Relaxed structures from a DFT study of interstitial O in a stack of orthorhombic Hf0.5Zr0.5O2 between TiN(111) electrodes with 5.6 more O per nm²

They can include metastable forms and reference structures, such as a clean host or a free molecule. Learned potentials proposed many of the starting structures, and made any amorphous part.

A periodic cell (Hf36N60O163Ti80Zr36), relaxed in r2SCAN:
375
Lattice="15.1531 0 0 0 10.5307 0 -0.4786 1.3889 25.1728" pbc="T T T"
Ti 1.73 2.499 0.026
Ti 7.707 2.519 0.013
Ti 4.681 2.568 0.017
Ti 9.197 5.092 0.032
Ti 12.302 5.243 0.017
Ti 1.707 7.78 0.04
Ti 4.662 7.842 0.012
Ti 7.741 7.799 0.005
Ti 10.74 7.816 0.021
Ti 9.2 10.347 0.036
Ti 3.181 10.368 0.046
Ti 3.216 5.125 0.069
N 12.261 3.456 1
N 1.675 0.773 1.127
N 4.695 0.788 1.118
N 7.708 0.778 1.126
N 10.727 0.773 1.096
N 13.785 0.84 1.051
N 0.193 3.44 1.073
N 6.203 3.433 1.114
N 1.658 6.032 1.114
N 7.71 6.044 1.12
N 10.757 6.019 1.072
N 4.7 6.072 1.14
N 13.79 6.088 1.117
N 0.143 8.704 1.07
N 6.209 8.695 1.107
N 12.282 8.721 1.078
N 3.199 3.401 1.166
N 9.198 3.376 1.16
N 9.229 8.641 1.155
N 3.185 8.664 1.17
Ti 12.287 1.693 2.25
Ti 13.801 4.317 2.244
Ti 0.131 1.667 2.276
Ti 3.171 1.664 2.304
Ti 6.206 1.675 2.305
Ti 9.236 1.653 2.299
Ti 1.672 4.297 2.293
Ti 4.709 4.291 2.331
Ti 7.7 4.282 2.321
Ti 10.736 4.279 2.271
Ti 0.127 6.942 2.292
Ti 3.2 6.942 2.321
Ti 6.207 6.939 2.304
Ti 9.239 6.926 2.3
Ti 12.284 6.952 2.293
Ti 1.675 9.569 2.293
Ti 4.696 9.552 2.319
Ti 7.716 9.551 2.32
Ti 10.742 9.56 2.282
Ti 13.786 9.603 2.26
N 10.757 2.545 3.525
N 1.657 2.552 3.535
N 13.787 2.564 3.505
N 0.143 5.189 3.525
N 9.232 5.161 3.549
N 12.273 5.188 3.511
N 1.652 7.816 3.533
N 10.761 7.809 3.537
N 13.787 7.829 3.518
N 0.143 10.458 3.524
N 12.275 10.464 3.506
N 4.697 2.534 3.565
N 7.721 2.525 3.569
N 3.18 5.18 3.556
N 6.206 5.162 3.568
N 4.702 7.806 3.571
N 7.724 7.792 3.567
N 3.183 10.446 3.554
N 6.205 10.426 3.562
N 9.23 10.427 3.553
Ti 12.284 3.443 4.75
Ti 1.652 0.811 4.782
Ti 4.703 0.786 4.806
Ti 7.706 0.759 4.814
Ti 10.752 0.794 4.776
Ti 13.787 0.8 4.767
Ti 0.136 3.437 4.769
Ti 3.176 3.426 4.801
Ti 6.22 3.383 4.836
Ti 9.244 3.423 4.793
Ti 4.702 6.05 4.806
Ti 7.707 6.029 4.815
Ti 1.651 6.073 4.783
Ti 10.746 6.054 4.782
Ti 13.789 6.058 4.782
Ti 0.135 8.703 4.769
Ti 3.172 8.693 4.798
Ti 6.221 8.65 4.834
Ti 9.243 8.682 4.793
Ti 12.288 8.708 4.756
N 12.278 1.701 5.939
N 10.756 4.33 5.933
N 12.277 6.962 5.949
N 10.759 9.598 5.929
N 6.201 1.621 6.026
N 0.15 1.683 5.975
N 3.176 1.697 5.952
N 9.255 1.65 5.97
N 7.731 4.247 6.037
N 1.652 4.325 5.952
N 4.68 4.281 5.993
N 13.774 4.318 5.966
N 0.149 6.947 5.97
N 6.201 6.887 6.028
N 9.255 6.917 5.973
N 3.173 6.963 5.952
N 4.681 9.547 5.99
N 7.733 9.513 6.035
N 1.656 9.595 5.95
N 13.779 9.59 5.959
Ti 1.699 2.58 7.048
Ti 10.782 2.602 7.028
Ti 3.148 5.234 7.048
Ti 12.218 5.202 7.03
Ti 1.69 7.849 7.044
Ti 10.785 7.875 7.032
Ti 3.155 10.498 7.048
Ti 12.227 10.476 7.023
Ti 7.739 2.443 7.101
Ti 4.668 2.542 7.094
Ti 13.781 2.577 7.052
Ti 6.192 5.112 7.099
Ti 0.152 5.194 7.059
Ti 9.262 5.183 7.083
Ti 7.744 7.714 7.103
Ti 4.664 7.808 7.09
Ti 13.788 7.848 7.051
Ti 6.197 10.378 7.102
Ti 9.266 10.447 7.082
Ti 0.153 10.454 7.058
O 1.636 0.853 8.342
O 10.762 0.865 8.262
O 3.171 3.515 8.296
O 12.301 3.491 8.334
O 1.626 6.133 8.321
O 10.753 6.148 8.276
O 3.17 8.762 8.281
O 12.311 8.772 8.302
O 4.567 0.632 8.538
O 7.572 0.626 8.519
O 13.968 0.808 8.516
O 6.372 3.245 8.506
O 9.373 3.271 8.51
O -0.035 3.438 8.534
O 4.56 5.894 8.52
O 7.549 5.897 8.515
O 13.987 6.076 8.542
O 6.379 8.535 8.53
O 9.369 8.526 8.514
O -0.031 8.708 8.533
Hf 0.48 1.786 9.786
Hf 13.474 4.414 9.785
Hf 0.472 7.037 9.786
Hf 8.026 9.464 9.849
Hf 13.467 9.678 9.766
Hf 5.885 1.564 9.881
Hf 8.055 4.19 9.858
Hf 5.886 6.83 9.859
Hf 10.634 1.954 9.991
Hf 3.338 4.561 10.041
Hf 10.586 7.197 10.019
Hf 3.313 9.851 10.012
O 1.851 3.156 10.643
O 12.088 5.791 10.61
O 1.84 8.449 10.644
O 12.097 11.082 10.624
O 4.674 3.107 10.729
O 9.251 5.748 10.711
O 9.328 11.058 10.733
O 4.623 8.443 10.765
O 12.018 8.528 10.816
O 1.917 0.631 10.883
O 7.268 2.577 10.898
O 12.039 3.255 10.86
O 6.666 5.184 10.9
O 1.91 5.894 10.851
O 7.21 7.848 10.952
O 6.728 10.505 10.959
O 14.504 8.44 11.142
O 14.58 11.077 11.126
O 14.528 3.195 11.161
O 9.504 3.298 11.242
O 14.58 5.814 11.169
O 4.478 6.013 11.206
O 9.435 8.629 11.189
O 4.452 0.668 11.278
Zr 10.857 10.011 12.05
Zr 3.075 2.061 12.124
Zr 10.86 4.693 12.084
Zr 3.076 7.386 12.085
Zr 13.053 1.909 12.152
Zr 0.908 4.57 12.197
Zr 13.036 7.2 12.155
Zr 0.9 9.812 12.165
O 3.277 4.174 12.287
O 10.666 6.81 12.262
Zr 8.436 1.663 12.383
Zr 5.471 4.385 12.412
Zr 8.464 7.017 12.415
Zr 5.476 9.597 12.434
O 1.555 3.014 13.44
O 6.813 3.125 13.423
O 11.807 3.199 13.4
O 12.395 5.636 13.377
O 7.059 5.77 13.397
O 11.901 8.534 13.413
O 12.284 10.977 13.412
O 2.118 11.093 13.449
O 2.066 5.908 13.46
O 1.647 8.356 13.455
O 6.902 8.389 13.452
O 7.036 11.02 13.466
O 9.637 5.204 13.75
O 4.332 7.904 13.684
O 9.608 10.525 13.658
O 4.243 2.556 13.82
O 14.148 2.412 13.923
O -0.208 5.048 13.919
O 14.194 7.698 13.872
O -0.248 10.352 13.875
O 9.185 2.562 14.055
O 9.208 7.862 14.124
O 4.71 10.457 14.122
O 4.748 5.212 14.155
Hf 10.892 1.599 14.602
Hf 3.017 4.226 14.634
Hf 10.932 6.864 14.565
Hf 0.698 1.547 14.713
Hf 5.812 1.609 14.75
Hf 8.078 4.233 14.701
Hf 13.243 4.176 14.67
Hf 0.704 6.848 14.719
Hf 5.848 6.894 14.739
Hf 3.018 9.491 14.678
Hf 8.101 9.534 14.736
Hf 13.24 9.488 14.685
O 1.744 2.946 15.95
O 11.839 2.956 15.901
O 12.187 5.598 15.852
O 11.846 8.225 15.893
O 12.184 10.859 15.918
O 6.779 2.991 15.99
O 2.099 5.577 15.967
O 7.138 5.623 15.96
O 1.752 8.205 15.978
O 6.8 8.263 16.005
O 2.074 10.839 15.981
O 7.126 10.889 16.001
O 9.833 6.348 16.334
O 9.804 1.062 16.353
O 4.099 3.711 16.418
O 9.137 3.73 16.443
O 14.252 8.941 16.425
O 4.117 8.96 16.413
O -0.307 1.025 16.468
O 4.777 1.109 16.531
O 14.22 3.678 16.457
O -0.295 6.295 16.457
O 4.798 6.398 16.511
O 9.144 9.019 16.488
Zr 8.186 1.947 17.242
Zr 13.186 1.929 17.212
Zr 10.819 4.588 17.151
Zr 8.225 7.2 17.248
Zr 13.199 7.207 17.183
Zr 10.815 9.849 17.218
Zr 3.106 1.957 17.278
Zr 0.728 4.56 17.255
Zr 5.738 4.588 17.261
Zr 3.122 7.206 17.28
Zr 0.719 9.829 17.301
Zr 5.748 9.84 17.276
O 12.186 5.852 18.412
O 11.82 3.22 18.457
O 7.129 5.9 18.523
O 11.848 8.483 18.46
O 12.18 11.126 18.522
O 7.139 11.155 18.539
O 1.75 3.256 18.57
O 6.803 3.27 18.569
O 2.077 5.878 18.562
O 1.771 8.52 18.586
O 6.794 8.529 18.592
O 2.069 11.16 18.579
O 14.244 2.526 18.935
O 9.768 5.201 18.857
O 14.248 7.838 18.923
O 4.14 2.582 19.022
O 9.195 2.551 18.965
O -0.319 5.188 18.972
O 4.711 5.199 18.993
O 4.156 7.846 19.015
O 9.21 7.83 18.963
O -0.311 10.441 19.032
O 4.722 10.462 19.008
O 9.788 10.452 18.955
Hf 13.155 4.266 19.693
Hf 10.889 6.898 19.717
Hf 0.695 1.666 19.817
Hf 5.808 1.666 19.773
Hf 10.839 1.66 19.766
Hf 3.084 4.29 19.839
Hf 8.199 4.302 19.785
Hf 0.689 6.918 19.771
Hf 5.815 6.927 19.78
Hf 3.123 9.544 19.846
Hf 8.17 9.542 19.805
Hf 13.16 9.52 19.761
O 12.161 5.593 20.924
O 11.837 2.971 21.033
O 11.811 8.246 21.021
O 7.095 5.573 21.073
O 7.102 10.849 21.081
O 12.191 10.922 21.128
O 1.696 2.974 21.164
O 6.76 2.979 21.176
O 2.061 5.619 21.159
O 1.676 8.246 21.182
O 6.796 8.209 21.207
O 2.114 10.869 21.17
O 14.205 3.632 21.339
O 9.697 6.237 21.274
O 9.223 3.612 21.427
O -0.358 6.338 21.406
O 4.719 6.283 21.413
O 14.155 8.96 21.422
O 9.722 11.513 21.389
O 4.745 11.558 21.428
O 4.115 3.641 21.543
O 9.211 8.877 21.47
O -0.315 11.542 21.518
O 4.125 8.874 21.552
Zr 8.189 1.922 22.236
Zr 10.814 9.808 22.224
Zr 3.143 1.921 22.266
Zr 13.268 2.055 22.336
Zr 10.837 4.669 22.286
Zr 3.122 7.103 22.314
Zr 8.218 7.084 22.285
Zr 0.596 9.794 22.264
Zr 0.455 4.691 22.362
Zr 5.685 4.677 22.39
Zr 5.684 9.916 22.395
Zr 13.258 7.245 22.515
O 11.698 6.25 23.309
O 14.056 5.468 23.61
O 11.834 3.184 23.727
O 7.011 5.822 23.748
O 11.847 8.77 23.713
O -0.294 3.007 23.816
O 9.543 5.302 23.778
O -0.26 8.387 23.81
O 7.173 11.003 23.775
O 5.72 3.185 23.901
O 1.452 5.696 23.903
O 4.217 5.7 23.857
O 5.716 8.468 23.926
O 1.223 10.901 23.924
O 4.219 10.948 23.861
O 13.317 11.149 23.878
O 8.655 2.843 23.989
O 2.729 2.964 23.977
O 8.719 8.182 23.975
O 2.714 8.267 23.969
O 10.22 10.888 23.953
Ti 13.387 3.988 25.081
Ti -0.354 6.615 25.103
Ti 13.305 9.206 25.103
Ti -0.298 11.879 25.142
Ti 11.774 11.87 25.147
Ti 10.18 3.905 25.162
Ti 5.688 6.583 25.17
Ti 5.718 11.843 25.158

A periodic cell (Hf36N60O163Ti80Zr36), relaxed in r2SCAN:
375
Lattice="15.1531 0 0 0 10.5307 0 -0.4786 1.3889 25.1728" pbc="T T T"
Ti 1.721 2.499 0.028
Ti 7.695 2.521 0.015
Ti 4.669 2.57 0.017
Ti 9.182 5.091 0.035
Ti 6.157 5.195 -0.002
Ti 12.289 5.245 0.018
Ti 1.696 7.779 0.042
Ti 4.651 7.844 0.011
Ti 7.731 7.799 0.007
Ti 10.728 7.819 0.023
Ti 9.188 10.347 0.038
Ti 3.17 10.369 0.046
Ti 3.206 5.125 0.069
N 12.249 3.457 1.002
N 1.664 0.773 1.129
N 4.684 0.79 1.119
N 7.696 0.778 1.129
N 10.716 0.774 1.098
N 13.773 0.841 1.052
N 0.182 3.439 1.075
N 6.191 3.435 1.115
N 1.648 6.032 1.116
N 7.699 6.045 1.123
N 10.745 6.02 1.075
N 4.689 6.074 1.14
N 13.779 6.089 1.117
N 0.132 8.704 1.073
N 6.198 8.697 1.107
N 12.27 8.722 1.081
N 3.188 3.402 1.168
N 9.188 3.377 1.163
N 9.218 8.642 1.158
N 3.173 8.665 1.17
Ti 13.788 4.319 2.245
Ti 0.118 1.668 2.277
Ti 3.16 1.665 2.305
Ti 6.194 1.676 2.306
Ti 9.224 1.654 2.302
Ti 12.276 1.694 2.253
Ti 1.66 4.297 2.294
Ti 4.697 4.291 2.331
Ti 7.69 4.283 2.324
Ti 10.725 4.279 2.274
Ti 0.115 6.943 2.293
Ti 3.189 6.943 2.323
Ti 6.195 6.94 2.304
Ti 9.227 6.928 2.304
Ti 12.272 6.955 2.295
Ti 1.664 9.568 2.295
Ti 4.684 9.553 2.319
Ti 7.705 9.551 2.322
Ti 10.731 9.561 2.285
Ti 13.773 9.603 2.264
N 10.745 2.545 3.53
N 1.645 2.551 3.536
N 13.774 2.564 3.507
N 0.131 5.19 3.525
N 12.261 5.19 3.512
N 1.639 7.816 3.536
N 10.749 7.811 3.54
N 13.774 7.831 3.522
N 0.13 10.459 3.526
N 12.262 10.467 3.51
N 4.686 2.534 3.566
N 7.709 2.527 3.572
N 3.168 5.182 3.556
N 6.194 5.164 3.568
N 9.22 5.162 3.551
N 4.689 7.807 3.572
N 7.712 7.793 3.571
N 3.17 10.446 3.554
N 6.194 10.427 3.563
N 9.218 10.429 3.556
Ti 1.637 0.81 4.782
Ti 4.691 0.783 4.805
Ti 7.692 0.76 4.819
Ti 10.739 0.796 4.78
Ti 13.775 0.8 4.772
Ti 0.125 3.439 4.766
Ti 3.164 3.427 4.801
Ti 6.207 3.387 4.835
Ti 9.232 3.427 4.796
Ti 12.271 3.445 4.752
Ti 4.689 6.049 4.805
Ti 7.694 6.029 4.818
Ti 1.638 6.072 4.784
Ti 10.733 6.056 4.782
Ti 13.779 6.059 4.783
Ti 0.123 8.706 4.774
Ti 3.158 8.692 4.801
Ti 6.208 8.652 4.832
Ti 9.231 8.688 4.797
Ti 12.274 8.711 4.761
N 12.265 1.703 5.948
N 1.64 4.324 5.948
N 10.746 4.331 5.931
N 10.747 9.6 5.931
N 6.186 1.621 6.029
N 0.137 1.679 5.976
N 3.161 1.697 5.951
N 9.24 1.651 5.979
N 4.667 4.283 5.99
N 7.717 4.251 6.038
N 13.765 4.322 5.963
N 0.138 6.946 5.974
N 6.187 6.886 6.027
N 9.242 6.917 5.98
N 3.163 6.964 5.958
N 12.264 6.967 5.951
N 4.665 9.548 5.986
N 7.719 9.517 6.036
N 1.642 9.594 5.95
N 13.765 9.594 5.965
Ti 1.681 2.583 7.048
Ti 10.769 2.611 7.035
Ti 3.134 5.227 7.045
Ti 12.208 5.207 7.025
Ti 10.77 7.88 7.037
Ti 3.139 10.497 7.047
Ti 12.209 10.475 7.028
Ti 7.725 2.45 7.104
Ti 4.651 2.545 7.09
Ti 13.777 2.587 7.05
Ti 6.177 5.113 7.097
Ti 0.144 5.188 7.063
Ti 9.254 5.177 7.086
Ti 7.724 7.719 7.105
Ti 4.66 7.819 7.093
Ti 1.675 7.85 7.05
Ti 13.779 7.851 7.055
Ti 0.145 10.449 7.063
Ti 6.177 10.374 7.101
Ti 9.254 10.443 7.085
O 1.623 0.854 8.34
O 10.751 0.883 8.279
O 3.158 3.497 8.285
O 12.3 3.508 8.316
O 1.625 6.118 8.338
O 10.749 6.149 8.275
O 3.159 8.764 8.284
O 12.298 8.772 8.316
O 4.547 0.642 8.525
O 7.53 0.638 8.506
O 13.973 0.813 8.538
O 6.349 3.253 8.524
O 9.356 3.259 8.52
O -0.036 3.439 8.532
O 4.547 5.903 8.528
O 7.528 5.902 8.507
O 13.974 6.078 8.537
O 6.343 8.52 8.523
O 9.356 8.526 8.519
O -0.032 8.707 8.533
Hf 0.456 1.775 9.79
Hf 8.01 4.207 9.844
Hf 13.451 4.417 9.775
Hf 0.459 7.04 9.787
Hf 8.012 9.474 9.845
Hf 13.451 9.682 9.775
Hf 5.85 1.561 9.879
Hf 5.849 6.828 9.88
Hf 10.571 1.926 10.019
Hf 3.291 4.588 10.014
Hf 10.574 7.193 10.017
Hf 3.29 9.853 10.017
O 12.074 5.788 10.616
O 12.073 11.051 10.627
O 1.833 3.181 10.655
O 9.22 5.789 10.684
O 1.833 8.447 10.654
O 9.217 11.055 10.685
O 4.593 3.143 10.775
O 12.01 3.247 10.839
O 4.595 8.407 10.773
O 12.011 8.514 10.839
O 1.894 0.635 10.876
O 7.198 2.591 10.943
O 6.654 5.213 10.908
O 1.896 5.899 10.872
O 7.199 7.857 10.941
O 6.65 10.476 10.904
O 14.497 3.182 11.142
O 14.501 8.448 11.141
O 9.431 3.377 11.211
O 14.561 5.819 11.159
O 9.432 8.645 11.21
O 14.558 11.083 11.16
O 4.424 0.675 11.253
O 4.425 5.937 11.255
Zr 3.071 2.115 12.093
Zr 10.861 4.686 12.089
Zr 3.074 7.382 12.091
Zr 10.858 9.95 12.096
Zr 13.043 1.924 12.161
Zr 0.902 4.553 12.18
Zr 13.05 7.191 12.155
Zr 0.899 9.821 12.18
O 10.633 1.524 12.277
O 10.636 6.793 12.274
Zr 8.435 1.737 12.401
Zr 5.465 4.332 12.417
Zr 8.433 7 12.398
Zr 5.464 9.6 12.419
O 1.66 3.064 13.449
O 6.89 3.123 13.439
O 11.892 3.251 13.422
O 12.408 5.664 13.389
O 2.13 5.848 13.439
O 7.083 5.756 13.426
O 1.661 8.334 13.447
O 6.886 8.387 13.443
O 11.898 8.522 13.418
O 12.397 10.942 13.421
O 7.083 11.02 13.423
O 2.131 11.111 13.448
O 4.334 2.658 13.69
O 4.332 7.924 13.69
O 9.685 5.146 13.783
O 9.69 10.413 13.8
O 14.22 2.432 13.868
O -0.183 5.064 13.932
O 14.216 7.7 13.871
O -0.189 10.331 13.929
O 4.717 5.235 14.095
O 9.171 7.794 14.14
O 4.715 10.5 14.096
O 9.167 2.522 14.151
Hf 10.92 1.583 14.59
Hf 10.927 6.852 14.569
Hf 0.731 1.558 14.714
Hf 5.846 1.621 14.724
Hf 3.034 4.235 14.661
Hf 8.105 4.243 14.74
Hf 13.275 4.2 14.683
Hf 0.735 6.829 14.707
Hf 5.849 6.885 14.728
Hf 3.03 9.501 14.668
Hf 8.107 9.503 14.739
Hf 13.271 9.472 14.692
O 11.856 2.947 15.896
O 12.198 5.594 15.86
O 11.856 8.217 15.894
O 12.197 10.853 15.912
O 1.758 2.947 15.967
O 6.784 2.991 15.999
O 2.103 5.585 15.972
O 7.133 5.622 15.977
O 1.761 8.212 15.969
O 6.795 8.253 16.007
O 2.1 10.847 15.988
O 7.137 10.892 15.971
O 9.839 6.337 16.349
O 9.843 1.074 16.392
O 4.123 3.701 16.407
O -0.284 6.298 16.446
O 4.13 8.966 16.402
O -0.291 1.03 16.458
O 4.789 1.118 16.496
O 9.136 3.739 16.495
O 14.238 3.67 16.462
O 4.788 6.384 16.492
O 14.254 8.946 16.454
O 9.141 9.011 16.503
Zr 8.206 1.943 17.241
Zr 13.195 1.919 17.21
Zr 10.836 4.583 17.162
Zr 13.209 7.204 17.186
Zr 10.824 9.845 17.21
Zr 3.124 1.949 17.284
Zr 0.738 4.561 17.265
Zr 5.749 4.583 17.274
Zr 3.13 7.215 17.276
Zr 8.226 7.197 17.251
Zr 0.733 9.836 17.296
Zr 5.76 9.846 17.262
O 12.198 5.844 18.416
O 11.83 3.208 18.458
O 7.138 5.897 18.532
O 11.852 8.475 18.462
O 12.192 11.115 18.519
O 7.147 11.15 18.525
O 1.762 3.258 18.578
O 6.812 3.267 18.579
O 2.086 5.883 18.563
O 1.779 8.525 18.584
O 6.797 8.529 18.59
O 2.076 11.164 18.586
O 14.252 2.523 18.935
O 9.789 5.189 18.877
O 14.252 7.83 18.933
O 9.195 2.537 18.986
O 4.158 2.588 19.019
O -0.311 5.186 18.974
O 4.716 5.204 18.994
O 9.209 7.817 18.975
O 4.165 7.85 19.011
O -0.302 10.44 19.032
O 9.802 10.438 18.964
O 4.722 10.472 18.985
Hf 13.162 4.26 19.695
Hf 10.897 6.895 19.72
Hf 10.848 1.649 19.765
Hf 0.699 1.666 19.822
Hf 5.822 1.663 19.771
Hf 3.091 4.291 19.844
Hf 8.211 4.297 19.792
Hf 0.698 6.919 19.774
Hf 5.821 6.929 19.783
Hf 3.131 9.549 19.842
Hf 8.18 9.535 19.803
Hf 13.168 9.514 19.758
O 12.171 5.59 20.929
O 11.842 2.969 21.033
O 11.817 8.244 21.025
O 7.104 5.571 21.079
O 7.111 10.848 21.075
O 12.197 10.917 21.127
O 1.702 2.972 21.169
O 6.764 2.974 21.184
O 2.07 5.619 21.164
O 1.684 8.245 21.179
O 6.802 8.208 21.21
O 2.12 10.867 21.174
O 14.213 3.626 21.339
O 9.708 6.239 21.282
O 9.226 3.612 21.441
O -0.348 6.336 21.41
O 4.726 6.281 21.415
O 14.161 8.957 21.423
O 9.733 11.512 21.394
O 4.749 11.55 21.418
O 4.121 3.638 21.544
O 4.132 8.873 21.547
O 9.215 8.875 21.476
O -0.311 11.539 21.522
Zr 8.198 1.919 22.239
Zr 10.819 9.806 22.226
Zr 3.151 1.917 22.268
Zr 13.27 2.052 22.338
Zr 10.843 4.667 22.29
Zr 3.13 7.107 22.313
Zr 8.225 7.08 22.287
Zr 0.601 9.79 22.265
Zr 0.461 4.686 22.363
Zr 5.691 4.674 22.391
Zr 5.691 9.916 22.393
Zr 13.262 7.238 22.512
O 11.702 6.247 23.311
O 14.055 5.462 23.608
O 11.828 3.182 23.728
O 11.836 8.763 23.723
O -0.305 3.002 23.82
O 9.546 5.308 23.784
O 7.008 5.818 23.756
O -0.27 8.385 23.814
O 7.165 11.003 23.774
O 5.709 3.185 23.904
O 1.442 5.692 23.911
O 4.209 5.702 23.857
O 5.706 8.469 23.926
O 1.211 10.898 23.929
O 4.209 10.954 23.856
O 13.304 11.147 23.88
O 8.644 2.846 23.994
O 2.719 2.965 23.977
O 8.706 8.183 23.98
O 2.704 8.268 23.967
O 10.21 10.888 23.955
Ti 13.376 3.991 25.08
Ti -0.364 6.611 25.104
Ti 13.295 9.21 25.106
Ti -0.31 11.877 25.144
Ti 11.764 11.869 25.149
Ti 10.168 3.908 25.166
Ti 5.708 11.845 25.159
